Relaxed surfaces of CdZnSe2 (P-4m2)

Miller indices refer to the conventional cell with roughly a = 4.1 Å, c = 5.9 Å. A slab's termination, or an adsorbate's site, needn't be the most stable one. Unless it was free, the lattice is the bulk crystal's, which may come from another functional.

A (001) slab (6 Cd, 12 Se and 6 Zn atoms), relaxed in r2SCAN+rVV10:
24
Lattice="5.8331 0 0 0 5.8331 0 0 0 32.197" pbc="T T F"
Zn 2.917 0 8.391
Se 4.508 1.591 8.465
Se 1.325 4.242 8.465
Cd 0 0 10.144
Cd 2.917 2.917 10.144
Se 1.465 1.451 11.783
Se 4.368 4.382 11.783
Zn 2.917 0 13.138
Zn 0 2.917 13.117
Se 4.379 1.462 14.471
Se 1.454 4.371 14.471
Cd 0 0 16.099
Cd 2.917 2.917 16.099
Se 1.462 1.454 17.726
Se 4.371 4.379 17.726
Zn 2.917 0 19.08
Zn 0 2.917 19.059
Se 4.382 1.465 20.414
Se 1.451 4.368 20.414
Cd 0 0 22.053
Cd 2.917 2.917 22.053
Se 1.591 1.325 23.732
Se 4.242 4.508 23.732
Zn 0 2.917 23.806

A (112) slab (7 Cd, 14 Se and 7 Zn atoms), relaxed in r2SCAN+rVV10:
28
Lattice="5.8331 0 0 0 8.3245 0 0 0 27.0638" pbc="T T F"
Se 4.464 2.057 7.014
Se 4.208 6.463 7.205
Zn 5.483 0.059 7.821
Cd 5.491 4.3 7.75
Cd 3.033 2.195 9.208
Se 1.533 0.023 9.304
Zn 2.997 6.355 9.307
Se 1.554 4.366 9.504
Se 4.447 6.296 11.329
Cd 0.062 0.172 11.487
Se 4.406 2.338 11.51
Zn 0.066 4.3 11.477
Se 1.54 4.251 13.43
Zn 2.997 2.268 13.532
Cd 3.014 6.431 13.532
Se 1.54 0.285 13.633
Zn 0.066 0.236 15.587
Se 4.406 2.199 15.554
Cd 0.062 4.364 15.577
Se 4.447 6.565 15.734
Se 1.554 0.171 17.56
Se 1.533 4.514 17.76
Zn 2.997 6.506 17.757
Cd 3.033 2.342 17.856
Zn 5.483 4.478 19.242
Cd 5.491 0.236 19.313
Se 4.208 6.399 19.859
Se 4.464 2.479 20.05

A (100) slab (4 Cd, 8 Se and 4 Zn atoms), relaxed in r2SCAN+rVV10 with the first 8 atoms held:
16
Lattice="4.1246 0 0 0 5.939 0 0 0 28.8162" pbc="T T F"
Cd 0 0 11.315
Se 2.062 1.627 11.315
Zn 2.062 2.97 13.377
Se 0 4.312 13.377
Cd 0 0 15.439
Se 2.062 1.627 15.439
Zn 2.062 2.97 17.502
Se 0 4.312 17.502
Se 2.062 1.77 7.059
Cd 0 0.39 7.68
Zn 2.062 2.924 9.187
Se 0 4.294 9.253
Se 2.062 1.557 19.507
Cd 0 5.847 19.687
Zn 2.062 3.33 21.127
Se 0 4.346 21.844

A (210) slab (7 Cd, 14 Se and 7 Zn atoms), relaxed in r2SCAN+rVV10 with the first 12 atoms held:
28
Lattice="5.939 0 0 0 9.223 0 0 0 28.2145" pbc="T T F"
Se 1.627 0 11.801
Zn 2.97 4.611 11.801
Se 4.312 2.767 12.724
Cd 0 7.378 12.724
Zn 2.97 0.922 13.646
Se 1.627 5.534 13.646
Cd 0 3.689 14.568
Se 4.312 8.301 14.568
Se 1.627 1.845 15.491
Zn 2.97 6.456 15.491
Cd 0 0 16.413
Se 4.312 4.611 16.413
Se 1.939 7.341 7.994
Cd 0.115 8.94 8.289
Se 4.213 1.15 8.988
Cd 0.529 5.726 9.497
Se 1.823 3.603 9.902
Zn 3.073 8.427 9.956
Se 4.358 6.466 10.818
Cd 0.03 1.974 10.864
Zn 3.003 2.643 17.344
Se 1.639 7.346 17.337
Cd 0.073 5.388 18.283
Se 4.536 1.071 18.387
Zn 3.489 8.216 18.628
Se 1.531 3.401 19.22
Zn 3.037 5.032 19.647
Se 4.53 6.663 20.158
